Relaxed structures from a DFT study of a regular O atom near the interface of amorphous Al2O3 on amorphous InGaZn4O7

They can include metastable forms and reference structures, such as a clean host or a free molecule. Learned potentials proposed many of the starting structures, and made any amorphous part.

A reaction's end (Al52Ga11HIn11O155Zn44, charge +1), relaxed in r2SCAN:
274
Lattice="11 0 0 0 11 0 0 0 25.5228" pbc="T T T"
O 2.181 0.319 0.002
Zn 3.573 4.392 0.05
Al 3.624 1.348 0.053
Zn 0.558 1.33 0.195
O 5.524 3.894 0.171
O 8.563 7.745 0.176
Al 10.686 4.575 0.357
Zn 2.255 6.96 0.37
Zn 10.519 7.897 0.435
Zn 5.095 8.633 0.383
Ga 6.645 0.496 0.525
O 7.006 9.725 0.584
In 7.561 5.811 0.662
O 3.213 8.837 0.789
Zn 8.613 2.308 1.42
O 2.992 5.598 1.442
O 6.013 7.193 1.438
O 3.959 1.867 1.712
O 10.422 1.561 1.824
O 6.873 1.364 2.13
O 7.76 3.989 2.063
O 10.851 4.469 2.149
O 0.876 7.6 2.095
In 7.747 8.447 2.124
In 5.705 3.196 2.272
Zn 4.458 6.521 2.386
Zn 1.356 5.695 2.581
O 8.705 6.602 2.579
Zn 2.368 8.891 2.614
Zn 10.689 10.892 2.759
O 9.541 9.354 2.958
O 1.667 10.679 3.03
Ga 3.055 0.956 3.056
Zn 0.328 2.769 3.17
O 4.855 4.871 3.317
Zn 10.477 7.666 3.513
In 8.942 4.812 3.641
O 3.795 7.914 3.627
O 6.958 9.6 3.645
O 2.153 2.419 3.819
Zn 6.299 0.64 3.873
O 4.388 10.987 3.86
O 5.498 2.525 4.379
Zn 5.282 8.954 4.425
O 1.948 5.462 4.451
Ga 8.646 10.02 4.604
O 10.192 3.362 4.711
In 3.426 3.835 4.668
O 10.282 0.171 4.773
Zn 5.743 5.73 4.812
O 0.923 8.394 4.85
O 9.953 6.318 5.052
Zn 2.598 7.3 5.067
Zn 1.057 10.35 5.068
O 7.567 5.01 5.28
O 7.675 0.447 5.364
O 6.343 7.371 5.535
In 0.374 4.818 5.746
Zn 4.266 0.459 5.751
O 8.898 8.654 5.827
Zn 9.421 1.575 5.904
Ga 8.119 6.863 5.899
O 4.642 4.666 6.098
O 2.394 0.181 6.202
In 6.44 3.24 6.179
O 5.135 9.743 6.208
O 1.821 3.555 6.647
In 10.752 7.952 6.576
O 3.227 7.733 6.838
Zn 6.667 10.809 6.93
O 5.383 1.46 7.038
Zn 1.502 1.629 7.018
O 8.191 2.473 7.148
Zn 5.26 8.1 7.171
O 0.572 6.154 7.428
Zn 2.719 9.582 7.465
O 10.687 1.463 7.591
O 0.737 9.378 7.642
O 8.712 6.876 7.734
Zn 4.673 5.115 7.983
O 6.239 4.039 8.224
Zn 2.316 6.801 8.243
Zn 9.694 2.87 8.528
Ga 1.97 3.827 8.502
O 5.601 6.781 8.506
O 6.817 9.776 8.543
Zn 4.223 1.172 8.565
Zn 0.001 10.835 8.643
Zn 6.973 2.322 8.765
Zn 7.295 5.637 8.817
O 2.556 2.113 8.876
Zn 10.253 5.712 8.917
O 3.834 10.295 8.903
O 3.103 5.118 9.117
In 8.342 8.512 9.088
O 8.782 4.489 9.333
O 0.389 3.981 9.407
O 9.491 10.124 9.758
O 5.658 1.423 9.945
O 2.452 7.69 9.902
O 8.548 2.051 10.07
Zn 5.742 10.317 10.144
O 1.154 10.979 10.233
O 10.479 7.08 10.271
Zn 5.487 7.36 10.332
O 7.52 7.129 10.43
In 2.846 9.629 10.664
Ga 8.585 0.395 10.857
In 2.105 1.717 10.951
Ga 8.394 3.68 11.061
Ga 1.116 7.26 11.063
Zn 3.455 5.117 11.2
O 4.806 8.921 11.256
Ga 5.385 2.516 11.384
O 6.595 3.926 11.378
Zn 0.393 4.409 11.355
Zn 10.809 10.008 11.412
O 3.686 3.198 11.515
O 7.119 10.61 11.552
Zn 9.019 6.938 11.683
O 3.402 0.323 11.837
O 9.571 4.874 11.855
O 4.905 6.215 11.873
O 1.209 8.82 12.03
O 1.7 5.755 12.054
O 9.833 0.472 12.192
O 0.738 2.694 12.182
Zn 6.479 5.465 12.636
O 9.415 8.648 12.611
Zn 7.704 9.432 12.93
O 8.371 2.546 12.974
Zn 4.703 7.893 12.955
O 5.542 1.622 13.152
Ga 10.187 2.043 13.163
Al 4.021 0.511 13.432
O 8.008 6.276 13.589
Zn 0.024 8.599 13.669
Zn 9.675 5.32 13.782
O 3.008 7.528 13.868
Ga 7.23 1.536 13.963
Al 2.004 6.054 13.995
Zn 1.597 2.692 14.133
Zn 4.358 3.212 14.11
O 6.381 8.383 14.097
O 2.773 4.42 14.209
O 0.205 6.684 14.183
H 7.033 3.93 14.275
O 6.154 4.339 14.32
O 4.224 9.967 14.336
O 0.196 1.269 14.445
O 3.183 1.638 14.387
O 10.501 3.74 14.37
O 7.241 10.719 14.57
O 1.238 9.627 14.832
Al 7.591 7.327 14.978
Al 2.846 8.897 14.954
Al 5.775 9.781 15.266
Al 0.367 0.002 15.563
O 7.795 1.829 15.782
O 9.089 7.802 15.838
O 1.78 5.99 15.925
O 4.312 5.734 16.01
Al 0.164 6.727 16.017
O 9.713 10.392 15.98
Al 8.143 0.138 16.101
O 4.65 3.288 16.134
Al 10.761 3.776 16.09
Al 2.934 4.478 16.122
Al 5.869 4.857 16.116
O 1.494 3.261 16.236
O 6.77 6.447 16.228
O 5.36 0.178 16.536
O 10.115 5.419 16.575
O 3.202 8.417 16.598
O 6.453 8.956 16.686
O 7.414 4.198 16.94
Al 9.76 8.936 16.998
O 0.904 0.532 17.071
Al 4.861 1.814 17.086
O 0.361 8.18 17.069
O 9.845 2.888 17.233
Al 3.543 6.495 17.444
Al 1.631 1.999 17.508
Al 7.971 2.564 17.5
Al 8.596 5.36 17.564
Al 6.445 7.477 17.796
Al 1.941 8.656 17.848
O 7.731 10.992 17.804
O 3.307 1.544 17.911
O 3.058 4.734 17.915
Al 6.074 10.265 18.006
O 6.185 2.362 18.189
O 5.069 6.519 18.43
O 7.816 6.612 18.555
O 2.451 7.203 18.642
O 9.497 9.423 18.683
O 2.242 10.049 18.844
O 1.105 2.934 18.908
O 8.797 1.902 19.081
Al 10.213 3.064 19.102
O 9.187 4.572 19.107
O 5.934 8.814 19.053
Al 8.957 0.142 19.275
O 5.101 0.158 19.333
Al 3.338 0.373 19.254
Al 2.512 4.179 19.475
Al 5.758 3.095 19.722
O 3.952 3.103 20.09
O 6.477 4.69 20.058
O 1.146 5.288 20.071
Al 5.21 5.925 20.093
O 0.746 8.412 20.14
Al 10.019 8.5 20.081
Al 8.197 5.622 20.166
O 10.68 0.252 20.272
Al 2.034 6.956 20.347
Al 1.197 10.148 20.427
O 9.35 6.989 20.48
O 3.582 5.579 20.637
Al 5.031 8.644 20.579
O 7.761 10.797 20.576
O 2.451 0.44 20.794
Al 6.116 0.351 20.893
O 10.548 3.022 20.941
O 3.307 8.338 20.99
O 5.914 2.078 21.154
O 5.866 7.165 21.187
Al 0.582 4.357 21.429
Al 10.751 1.427 21.684
O 9.537 9.186 21.659
O 5.296 9.985 21.665
Al 4.253 2.637 21.846
O 2.203 3.752 22.049
O 8.377 5.544 22.037
O 1.836 6.634 22.149
Al 9.036 7.291 22.206
Al 8.412 10.477 22.244
O 0.963 10.067 22.364
O 9.238 1.126 22.534
Al 3.294 5.335 22.515
Al 2.359 0.321 22.589
O 3.971 1.149 22.773
O 4.722 4.087 22.812
Al 2.976 8.071 22.762
O 6.837 0.322 22.997
O 1.072 1.613 22.951
O 10.796 4.804 22.97
O 7.637 7.943 23.008
Al 5.98 7.221 23.089
O 4.217 6.83 23.162
Al 8.963 4.572 23.349
O 10.442 7.488 23.292
O 7.557 3.376 23.403
Al 10.625 9.308 23.383
Al 5.071 10.564 23.398
O 3.262 9.848 23.5
Al 7.901 1.657 23.56
Al 0.824 6.349 23.669
Al 1.653 3.263 23.784
O 8.971 9.945 23.91
Al 6.044 4.216 24.001
O 2.286 5.088 24.096
O 5.758 8.866 24.099
O 6.54 5.881 24.211
O 1.942 7.864 24.236
Al 7.705 8.886 24.564
O 3.034 2.736 24.763
Al 2.126 9.57 25.023
O 5.051 0.41 25.095
O 0.405 3.16 25.117
O 9.078 4.727 25.133
O 0.302 9.539 25.099
O 8.016 1.47 25.286
O 0.348 6.141 25.439

A reaction's end (Al52Ga11HIn11O155Zn44, charge +1), relaxed in r2SCAN:
274
Lattice="11 0 0 0 11 0 0 0 25.5228" pbc="T T T"
O 2.168 0.309 0.029
Zn 3.553 4.39 0.047
Al 3.609 1.341 0.063
Zn 0.55 1.328 0.213
O 5.507 3.893 0.184
O 8.553 7.746 0.193
Al 10.682 4.577 0.378
Zn 2.258 6.953 0.388
Zn 10.516 7.895 0.436
Zn 5.089 8.626 0.398
Ga 6.649 0.5 0.504
O 7 9.728 0.602
In 7.552 5.818 0.667
O 3.208 8.831 0.806
Zn 8.61 2.32 1.427
O 3.001 5.589 1.466
O 6.015 7.191 1.472
O 3.94 1.867 1.722
O 10.421 1.576 1.856
O 6.864 1.374 2.114
O 7.743 3.999 2.087
O 0.883 7.597 2.12
In 7.755 8.46 2.138
O 10.851 4.479 2.179
In 5.672 3.194 2.259
Zn 4.465 6.5 2.416
Zn 1.371 5.702 2.611
O 8.726 6.629 2.611
Zn 2.37 8.899 2.633
Zn 10.723 10.909 2.795
O 9.541 9.388 2.974
Ga 3.05 0.955 3.078
O 1.67 10.677 3.075
Zn 0.344 2.776 3.192
O 4.854 4.861 3.395
Zn 10.477 7.691 3.528
In 8.963 4.826 3.642
O 3.797 7.899 3.643
O 6.963 9.589 3.688
Zn 6.291 0.556 3.79
O 4.383 10.941 3.834
O 2.165 2.429 3.851
O 5.418 2.438 4.338
Zn 5.264 8.935 4.445
O 1.972 5.465 4.491
Ga 8.672 10.059 4.616
O 10.21 3.372 4.749
In 3.428 3.837 4.747
O 10.298 0.193 4.809
Zn 5.776 5.719 4.862
O 0.919 8.384 4.871
O 9.937 6.32 5.085
Zn 2.601 7.326 5.095
Zn 1.051 10.344 5.186
O 7.575 4.956 5.283
O 7.678 0.511 5.35
O 6.37 7.355 5.589
Zn 4.322 0.513 5.716
In 0.382 4.845 5.78
O 8.916 8.687 5.827
Zn 9.466 1.637 5.913
Ga 8.156 6.891 5.92
In 6.518 3.1 5.991
O 2.466 0.256 6.199
O 4.814 4.5 6.188
O 5.118 9.768 6.201
In 10.752 7.984 6.621
O 1.882 3.606 6.661
O 3.294 7.728 6.852
Zn 6.698 10.771 6.894
Zn 1.534 1.67 7.016
O 5.46 1.48 7.079
O 8.162 2.564 7.158
Zn 5.381 8.179 7.264
O 0.586 6.191 7.446
Zn 2.805 9.599 7.431
O 0.782 9.532 7.477
O 10.702 1.543 7.581
O 8.755 6.932 7.751
Zn 4.692 5.16 7.974
Zn 2.348 6.81 8.241
O 6.785 9.618 8.432
Ga 2.005 3.842 8.537
O 5.65 6.756 8.527
Zn 4.232 1.169 8.585
Zn 9.726 2.914 8.572
Zn 0.075 10.893 8.639
Zn 6.978 2.201 8.703
O 6.105 4.029 8.773
O 2.568 2.116 8.884
Zn 7.392 5.766 8.863
O 3.869 10.285 8.916
Zn 10.276 5.745 8.967
O 3.13 5.145 9.131
In 8.395 8.562 9.209
O 8.784 4.509 9.331
O 0.408 4.02 9.409
O 9.555 10.198 9.691
H 6.077 4.095 9.761
O 5.694 1.345 9.947
O 2.362 7.749 9.862
O 8.549 2.058 10.045
Zn 5.717 10.22 10.085
O 10.427 7.172 10.265
O 1.188 10.99 10.257
O 7.539 7.121 10.445
Zn 5.529 7.291 10.402
In 2.86 9.623 10.699
Ga 8.58 0.402 10.836
In 2.147 1.712 10.997
Ga 8.409 3.674 11.104
Ga 1.079 7.286 11.065
O 6.566 3.873 11.348
Zn 3.461 5.106 11.252
O 4.776 8.847 11.255
O 7.225 10.33 11.329
Ga 5.388 2.391 11.427
Zn 0.405 4.412 11.383
Zn 10.81 10.023 11.431
O 3.714 3.18 11.483
O 3.51 0.331 11.82
O 9.591 4.935 11.831
Zn 8.981 6.96 11.771
O 4.951 6.139 11.932
O 1.699 5.779 12.036
O 1.206 8.835 12.049
O 9.797 0.464 12.188
O 0.728 2.685 12.17
O 9.413 8.672 12.647
Zn 6.456 5.299 12.795
O 8.431 2.638 12.863
Zn 4.74 7.842 12.995
Zn 7.745 9.583 13.035
O 5.642 1.594 13.148
Ga 10.181 2.018 13.158
Al 4.118 0.514 13.441
O 7.998 6.235 13.603
Zn 0.016 8.592 13.699
Zn 9.659 5.276 13.794
O 3.008 7.521 13.871
Al 1.99 6.067 14.027
Ga 7.114 2.417 14.125
Zn 4.31 3.257 14.101
O 6.348 8.32 14.108
Zn 1.579 2.676 14.16
O 2.72 4.423 14.215
O 0.197 6.665 14.201
O 3.199 1.656 14.304
O 6.18 4.066 14.338
O 4.229 9.964 14.344
O 0.215 1.233 14.41
O 10.485 3.703 14.394
O 7.212 10.638 14.609
O 1.244 9.613 14.845
Al 7.576 7.309 14.981
Al 2.86 8.898 14.954
Al 5.794 9.757 15.267
Al 0.37 10.99 15.561
O 7.804 1.889 15.765
O 9.072 7.804 15.837
Al 8.133 0.18 15.982
O 4.331 5.695 16.011
O 1.782 5.997 15.959
Al 0.145 6.715 16.039
O 9.713 10.408 15.956
Al 10.74 3.759 16.117
Al 2.934 4.452 16.146
Al 5.885 4.774 16.073
O 4.587 3.247 16.165
O 6.814 6.37 16.234
O 1.48 3.25 16.253
O 5.323 0.153 16.559
O 10.085 5.402 16.578
O 3.188 8.393 16.601
O 6.394 8.899 16.707
O 7.384 4.146 16.992
Al 9.732 8.957 16.981
O 0.9 0.528 17.067
Al 4.829 1.779 17.114
O 0.331 8.181 17.076
O 9.841 2.849 17.257
Al 3.524 6.494 17.429
Al 1.608 1.993 17.534
Al 7.95 2.519 17.543
Al 8.54 5.358 17.55
O 7.736 0.03 17.731
Al 6.425 7.455 17.809
Al 1.92 8.642 17.841
O 3.277 1.531 17.945
O 3.046 4.733 17.93
Al 6.081 10.246 17.988
O 6.156 2.326 18.215
O 5.035 6.537 18.446
O 7.787 6.599 18.576
O 2.427 7.193 18.644
O 9.468 9.425 18.678
O 2.212 10.03 18.848
O 1.086 2.937 18.929
O 8.773 1.903 19.122
Al 10.191 3.068 19.117
O 9.172 4.573 19.103
O 5.969 8.815 19.084
O 5.081 0.128 19.333
Al 8.936 0.14 19.256
Al 3.32 0.34 19.259
Al 2.498 4.18 19.487
Al 5.737 3.091 19.732
O 3.935 3.105 20.109
O 6.456 4.684 20.071
O 1.132 5.288 20.088
Al 5.192 5.923 20.098
Al 9.994 8.498 20.076
Al 8.185 5.615 20.167
O 0.722 8.402 20.158
O 10.669 0.246 20.275
Al 2.019 6.956 20.352
Al 1.177 10.136 20.433
O 9.333 6.986 20.486
Al 5.033 8.641 20.584
O 7.746 10.796 20.571
O 3.567 5.578 20.653
O 2.44 0.419 20.802
Al 6.095 0.339 20.866
O 10.529 3.025 20.958
O 3.302 8.336 20.998
O 5.895 2.061 21.162
O 5.852 7.156 21.204
Al 0.567 4.356 21.442
Al 10.737 1.423 21.683
O 9.517 9.18 21.664
O 5.294 9.982 21.678
Al 4.242 2.628 21.857
O 8.372 5.538 22.047
O 2.186 3.752 22.067
O 1.826 6.636 22.162
Al 9.025 7.288 22.21
Al 8.396 10.476 22.244
O 0.949 10.059 22.376
O 9.227 1.12 22.535
Al 3.281 5.332 22.523
Al 2.343 0.312 22.595
O 3.952 1.144 22.789
O 4.708 4.078 22.829
Al 2.967 8.067 22.77
O 6.833 0.315 23.027
O 1.056 1.607 22.96
O 10.79 4.799 22.993
O 7.628 7.93 23.025
Al 5.968 7.216 23.097
O 4.205 6.825 23.18
O 10.429 7.484 23.306
O 7.549 3.375 23.421
Al 8.957 4.572 23.363
Al 10.61 9.305 23.389
Al 5.063 10.567 23.403
O 3.251 9.844 23.515
Al 7.898 1.655 23.563
Al 0.817 6.35 23.682
Al 1.634 3.257 23.792
O 8.96 9.941 23.916
Al 6.034 4.213 24.009
O 2.276 5.087 24.112
O 5.752 8.862 24.118
O 6.526 5.877 24.229
O 1.936 7.858 24.254
Al 7.694 8.884 24.57
O 3.012 2.728 24.778
Al 2.117 9.563 25.035
O 5.042 0.412 25.105
O 0.394 3.159 25.139
O 0.292 9.534 25.109
O 9.072 4.727 25.155
O 8.031 1.474 25.292
O 0.345 6.141 25.459

A reaction's end (Al52Ga11HIn11O155Zn44, charge +1), relaxed in r2SCAN:
274
Lattice="11 0 0 0 11 0 0 0 25.5228" pbc="T T T"
O 2.179 0.321 0.007
Al 3.623 1.349 0.057
Zn 3.572 4.393 0.053
Zn 0.555 1.326 0.203
O 5.524 3.896 0.173
O 8.562 7.745 0.177
Al 10.685 4.573 0.362
Zn 2.249 6.968 0.386
Zn 10.517 7.899 0.438
Zn 5.094 8.636 0.39
Ga 6.644 0.496 0.526
O 7.004 9.726 0.588
In 7.56 5.809 0.666
O 3.213 8.842 0.794
Zn 8.614 2.307 1.423
O 2.992 5.598 1.444
O 6.014 7.194 1.438
O 3.959 1.871 1.714
O 10.42 1.559 1.83
O 6.873 1.365 2.13
O 7.76 3.986 2.065
O 0.881 7.6 2.091
In 7.749 8.445 2.126
O 10.852 4.468 2.153
In 5.704 3.195 2.274
Zn 4.46 6.519 2.385
Zn 1.357 5.692 2.583
O 8.707 6.6 2.575
Zn 2.369 8.895 2.623
Zn 10.697 10.89 2.768
O 9.545 9.351 2.957
O 1.669 10.68 3.036
Ga 3.057 0.956 3.059
Zn 0.331 2.767 3.172
O 4.859 4.87 3.317
Zn 10.482 7.666 3.512
In 8.946 4.811 3.639
O 3.799 7.913 3.624
O 6.962 9.599 3.645
O 2.156 2.421 3.819
O 4.395 10.984 3.849
Zn 6.306 0.636 3.869
O 5.492 2.52 4.383
Zn 5.28 8.96 4.421
O 1.951 5.463 4.45
Ga 8.651 10.017 4.604
O 10.196 3.361 4.712
In 3.429 3.837 4.67
O 10.287 0.166 4.775
Zn 5.746 5.737 4.81
O 0.929 8.39 4.842
O 9.957 6.315 5.047
Zn 2.604 7.299 5.065
Zn 1.058 10.345 5.094
O 7.57 5.011 5.276
O 7.68 0.446 5.357
O 6.352 7.376 5.53
Zn 4.284 0.48 5.738
In 0.379 4.819 5.745
O 8.905 8.652 5.826
Zn 9.426 1.579 5.895
Ga 8.124 6.861 5.898
O 4.648 4.671 6.094
O 2.415 0.2 6.191
In 6.447 3.245 6.175
O 5.132 9.752 6.201
O 1.833 3.566 6.644
In 10.759 7.952 6.573
O 3.244 7.738 6.83
Zn 6.674 10.809 6.924
O 5.398 1.463 7.041
Zn 1.515 1.639 7.01
O 8.194 2.471 7.138
Zn 5.283 8.112 7.168
O 0.58 6.159 7.424
Zn 2.75 9.592 7.446
O 10.698 1.473 7.577
O 0.755 9.411 7.587
O 8.722 6.867 7.729
Zn 4.683 5.123 7.977
O 6.245 4.041 8.219
Zn 2.33 6.803 8.228
Zn 9.697 2.869 8.51
Ga 1.98 3.836 8.5
O 5.616 6.785 8.494
O 6.814 9.748 8.52
Zn 4.229 1.185 8.562
Zn 0.011 10.841 8.621
Zn 6.97 2.323 8.763
Zn 7.305 5.628 8.822
O 2.561 2.119 8.871
Zn 10.257 5.708 8.914
O 3.848 10.305 8.898
O 3.114 5.128 9.111
In 8.345 8.499 9.086
O 8.793 4.475 9.325
O 0.401 3.989 9.404
O 9.501 10.115 9.726
O 5.654 1.428 9.95
O 2.444 7.708 9.878
O 8.557 2.032 10.043
Zn 5.739 10.318 10.117
O 1.168 10.98 10.213
O 10.475 7.089 10.259
Zn 5.493 7.367 10.316
O 7.527 7.111 10.429
In 2.854 9.638 10.655
Ga 8.587 0.38 10.835
In 2.11 1.72 10.945
Ga 1.118 7.264 11.04
Ga 8.41 3.646 11.053
Zn 3.472 5.13 11.193
O 4.803 8.927 11.243
O 6.607 3.904 11.347
Ga 5.375 2.517 11.395
Zn 0.393 4.407 11.351
Zn 10.816 9.99 11.369
O 3.676 3.206 11.509
O 7.122 10.583 11.512
Zn 9.03 6.942 11.689
O 3.409 0.331 11.844
O 9.566 4.869 11.841
O 4.929 6.225 11.845
O 1.697 5.762 12.036
O 1.217 8.819 12.018
O 9.847 0.444 12.156
O 0.73 2.685 12.171
Zn 6.559 5.437 12.563
O 9.406 8.658 12.601
O 8.386 2.515 12.923
Zn 4.708 7.9 12.929
Zn 7.707 9.464 12.937
Ga 10.187 2.001 13.135
O 5.535 1.661 13.18
Al 4.015 0.515 13.447
O 8.011 6.268 13.592
Zn 0.022 8.62 13.643
Zn 9.63 5.258 13.775
O 3.017 7.505 13.87
Ga 7.224 1.629 14.001
Al 1.933 6.073 13.97
Zn 1.557 2.694 14.133
Zn 4.292 3.197 14.141
O 0.15 6.694 14.134
O 6.391 8.39 14.1
O 2.696 4.439 14.229
O 5.68 4.715 14.21
H 4.963 5.383 14.266
O 4.225 9.964 14.346
O 0.182 1.239 14.431
O 3.144 1.629 14.393
O 10.496 3.712 14.368
O 7.23 10.758 14.559
O 1.241 9.608 14.835
Al 7.585 7.311 14.979
Al 2.852 8.877 14.96
Al 5.79 9.787 15.263
Al 0.364 10.985 15.562
O 7.812 1.841 15.797
O 9.111 7.763 15.847
O 1.683 6.024 15.9
Al 0.054 6.765 15.974
O 9.701 10.376 15.974
Al 8.138 0.144 16.093
O 4.791 3.243 16.111
Al 10.728 3.772 16.09
Al 2.791 4.565 16.125
Al 5.846 4.829 16.128
O 4.25 5.72 16.052
O 1.462 3.268 16.249
O 6.721 6.448 16.219
O 5.367 0.164 16.549
O 10.08 5.407 16.561
O 3.202 8.403 16.61
O 6.501 8.961 16.683
O 7.405 4.199 16.933
Al 9.741 8.937 17.012
O 0.898 0.537 17.063
Al 4.89 1.804 17.104
O 0.34 8.187 17.074
O 9.836 2.886 17.251
Al 1.632 1.999 17.509
Al 7.968 2.563 17.518
Al 3.552 6.501 17.497
Al 8.591 5.345 17.573
O 7.738 0.009 17.805
Al 6.444 7.471 17.793
Al 1.923 8.65 17.844
O 3.314 1.547 17.904
O 3.012 4.739 17.915
Al 6.087 10.262 18.01
O 6.201 2.354 18.222
O 5.078 6.503 18.448
O 7.815 6.609 18.547
O 2.444 7.211 18.661
O 9.481 9.425 18.694
O 2.231 10.047 18.837
O 1.106 2.922 18.92
O 5.918 8.806 19.044
O 8.796 1.907 19.105
Al 10.213 3.061 19.115
O 9.184 4.57 19.117
Al 3.336 0.367 19.246
Al 8.954 0.148 19.285
O 5.1 0.154 19.335
Al 2.501 4.173 19.485
Al 5.763 3.098 19.742
O 3.953 3.111 20.09
O 6.482 4.692 20.076
O 1.14 5.287 20.083
Al 5.212 5.922 20.117
O 0.738 8.412 20.149
Al 10.012 8.505 20.089
Al 8.197 5.624 20.174
O 10.678 0.251 20.275
Al 2.025 6.959 20.361
Al 1.195 10.148 20.427
O 9.337 6.997 20.483
O 3.579 5.582 20.645
Al 5.024 8.647 20.58
O 7.753 10.794 20.58
O 2.453 0.436 20.791
Al 6.109 0.353 20.898
O 10.548 3.022 20.951
O 3.301 8.341 20.997
O 5.905 2.077 21.169
O 5.865 7.173 21.195
Al 0.581 4.354 21.442
Al 10.748 1.424 21.69
O 9.534 9.189 21.667
O 5.291 9.985 21.668
Al 4.239 2.64 21.853
O 8.382 5.546 22.043
O 2.207 3.747 22.052
O 1.834 6.634 22.158
Al 9.034 7.293 22.213
Al 8.405 10.476 22.251
O 0.96 10.069 22.365
O 9.233 1.125 22.535
Al 3.292 5.336 22.524
Al 2.356 0.32 22.589
O 3.964 1.149 22.777
O 4.721 4.09 22.814
Al 2.974 8.072 22.771
O 6.833 0.321 23.002
O 1.07 1.613 22.954
O 10.797 4.801 22.98
O 7.635 7.947 23.013
Al 5.977 7.226 23.097
O 4.215 6.831 23.168
O 10.442 7.49 23.295
O 7.555 3.377 23.405
Al 8.963 4.571 23.356
Al 10.623 9.311 23.387
Al 5.068 10.564 23.402
O 3.259 9.848 23.505
Al 7.897 1.658 23.562
Al 0.824 6.349 23.678
Al 1.652 3.26 23.791
O 8.969 9.948 23.916
Al 6.043 4.218 24.003
O 2.283 5.086 24.099
O 5.754 8.868 24.104
O 6.54 5.882 24.212
O 1.941 7.864 24.245
Al 7.704 8.888 24.57
O 3.036 2.737 24.765
Al 2.125 9.572 25.029
O 5.049 0.411 25.098
O 0.405 3.158 25.123
O 9.077 4.724 25.138
O 0.301 9.542 25.101
O 8.015 1.471 25.287
O 0.345 6.14 25.444
